Relaxed surfaces of KMnS2 (P-1)

Miller indices refer to the conventional cell with roughly a = 7.5 Å, b = 8.5 Å, c = 10.1 Å, alpha = 101.5°, beta = 90.0°, gamma = 100.8°. A slab's termination, or an adsorbate's site, needn't be the most stable one. Unless it was free, the lattice is the bulk crystal's, which may come from another functional.

A (010) slab with H added as an adsorbate (HK12Mn12S24, net moment 1 μB), relaxed in r2SCAN with the first 24 atoms held:
49
Lattice="7.522 0 0 -0.0016 20.2174 0 0 0 21.9904" pbc="T T F"
K 5.288 1.129 6.821
K 5.285 7.351 6.81
K 5.288 11.238 6.821
K 5.284 17.459 6.81
S 0.299 5.89 7.531
S 0.208 9.294 7.509
S 0.298 15.998 7.531
S 0.207 19.403 7.509
S 0.297 2.584 7.561
S 0.296 12.693 7.561
Mn 1.608 7.596 8.344
Mn 1.607 17.705 8.344
Mn 1.616 0.869 8.366
Mn 1.664 4.252 8.412
Mn 1.615 10.978 8.366
Mn 1.663 14.36 8.412
S 3.273 9.283 8.504
S 3.272 19.391 8.504
S 3.251 2.544 8.643
S 3.25 12.652 8.643
S 3.254 5.933 8.65
S 3.254 16.041 8.65
K 5.791 4.234 9.314
K 5.79 14.342 9.314
K 6.121 19.188 10.149
K 6.047 9.274 10.171
H 4.461 1.2 10.663
S 1.075 7.617 10.834
S 1.059 10.979 10.837
S 1.066 17.617 10.848
S 1.078 0.766 10.853
S 0.93 4.369 10.954
S 1.042 14.32 10.988
Mn 2.65 19.259 11.023
Mn 2.618 2.696 11.052
Mn 2.653 9.281 11.073
Mn 2.705 12.628 11.122
Mn 2.715 5.943 11.176
Mn 2.727 15.971 11.151
S 4.228 0.685 11.892
S 4.029 10.935 11.931
S 4.164 4.294 12.028
S 4.002 7.667 11.982
S 4.123 14.292 11.987
S 4.032 17.658 11.975
K 6.685 2.376 12.646
K 6.542 6.242 12.704
K 6.564 12.354 12.679
K 6.565 16.212 12.723
